Relaxed structures: Ta(110) on TiAl-ended Ti3AlC(111) (antiperovskite structure)

The metal film is strained to fit the substrate, and the learned potential PET-MAD placed it. DFT then relaxed the substrate's upper half and the film's two nearest planes, with the rest of the film rigid.

The substrate's slab alone (12 Al, 12 C and 36 Ti atoms), relaxed in r2SCAN+rVV10:
60
Lattice="-2.9418 5.0954 0 -11.7674 -10.1908 0 0 0 28.7388" pbc="T T F"
C -11.768 -3.395 5.5
C -5.884 -3.395 5.5
C -2.943 1.7 5.5
Ti -8.827 -6.801 6.454
Ti -13.232 -4.241 6.453
Ti -10.305 -4.242 6.455
Ti -7.349 -4.241 6.453
Ti -5.885 -1.705 6.454
Ti -7.363 0.854 6.455
Ti -4.407 0.854 6.453
Ti -1.479 0.854 6.455
Ti -2.943 3.39 6.454
Al -11.768 -6.794 6.577
Al -8.826 -1.698 6.577
Al -2.942 -1.698 6.577
C -8.826 -5.095 7.68
C -5.884 0 7.68
C 0 0 7.68
Ti -11.767 -8.492 8.925
Ti -13.238 -5.945 8.925
Ti -10.296 -5.945 8.925
Ti -7.355 -5.945 8.925
Al -11.767 -3.397 8.925
Ti -8.825 -3.397 8.925
Al -5.884 -3.397 8.925
Ti -7.355 -0.849 8.925
Ti -4.413 -0.849 8.925
Ti -1.471 -0.849 8.925
Ti -5.884 1.698 8.925
Al -2.942 1.698 8.925
C -11.767 -6.794 10.126
C -8.825 -1.698 10.126
C -2.942 -1.698 10.126
Ti -10.294 -7.644 11.326
Ti -11.767 -5.093 11.327
Al -8.825 -5.095 11.342
Ti -5.883 -5.093 11.327
Ti -10.298 -2.549 11.328
Ti -7.352 -2.549 11.326
Ti -4.415 -2.549 11.328
Al -5.884 0.001 11.342
Ti -2.941 0.003 11.327
Al 0 0.001 11.342
Ti -4.41 2.547 11.326
Ti -1.473 2.546 11.328
C -11.768 -3.397 12.548
C -5.884 -3.397 12.548
C -2.943 1.698 12.548
Ti -8.827 -6.775 13.667
Ti -13.255 -4.254 13.668
Ti -10.282 -4.254 13.668
Ti -7.371 -4.254 13.668
Ti -5.885 -1.68 13.667
Ti -7.341 0.841 13.668
Ti -4.43 0.841 13.668
Ti -1.457 0.841 13.668
Ti -2.943 3.416 13.667
Al -11.768 -6.793 13.819
Al -8.826 -1.698 13.819
Al -2.943 -1.698 13.819

The strained film alone (48 Ta atoms), relaxed in r2SCAN+rVV10:
48
Lattice="-2.9418 5.0954 0 -11.7674 -10.1908 0 0 0 28.7388" pbc="T T F"
Ta -11.618 -8.92 15.942
Ta -9.902 -6.797 15.942
Ta -13.089 -6.373 15.942
Ta -8.186 -4.674 15.942
Ta -11.373 -4.25 15.942
Ta -6.47 -2.551 15.942
Ta -9.657 -2.126 15.942
Ta -1.567 -0.853 15.942
Ta -4.754 -0.428 15.942
Ta -7.941 -0.003 15.942
Ta -3.038 1.695 15.942
Ta -6.225 2.12 15.942
Ta -8.31 -7.011 18.225
Ta -11.497 -6.587 18.225
Ta -6.594 -4.888 18.225
Ta -9.781 -4.464 18.225
Ta -12.968 -4.039 18.225
Ta -4.878 -2.765 18.225
Ta -8.065 -2.341 18.225
Ta -3.162 -0.642 18.225
Ta -6.349 -0.217 18.225
Ta -1.446 1.481 18.225
Ta -4.633 1.906 18.225
Ta -2.917 4.029 18.225
Ta -11.62 -8.924 20.579
Ta -9.904 -6.801 20.579
Ta -13.091 -6.377 20.579
Ta -8.188 -4.678 20.579
Ta -11.375 -4.253 20.579
Ta -6.472 -2.555 20.579
Ta -9.659 -2.13 20.579
Ta -1.569 -0.856 20.579
Ta -4.756 -0.432 20.579
Ta -7.943 -0.007 20.579
Ta -3.04 1.691 20.579
Ta -6.227 2.116 20.579
Ta -8.311 -7.014 22.91
Ta -11.498 -6.589 22.91
Ta -6.595 -4.89 22.91
Ta -9.782 -4.466 22.91
Ta -12.969 -4.041 22.91
Ta -4.879 -2.767 22.91
Ta -8.066 -2.343 22.91
Ta -3.163 -0.644 22.91
Ta -6.35 -0.22 22.91
Ta -1.447 1.479 22.91
Ta -4.634 1.904 22.91
Ta -2.918 4.027 22.91
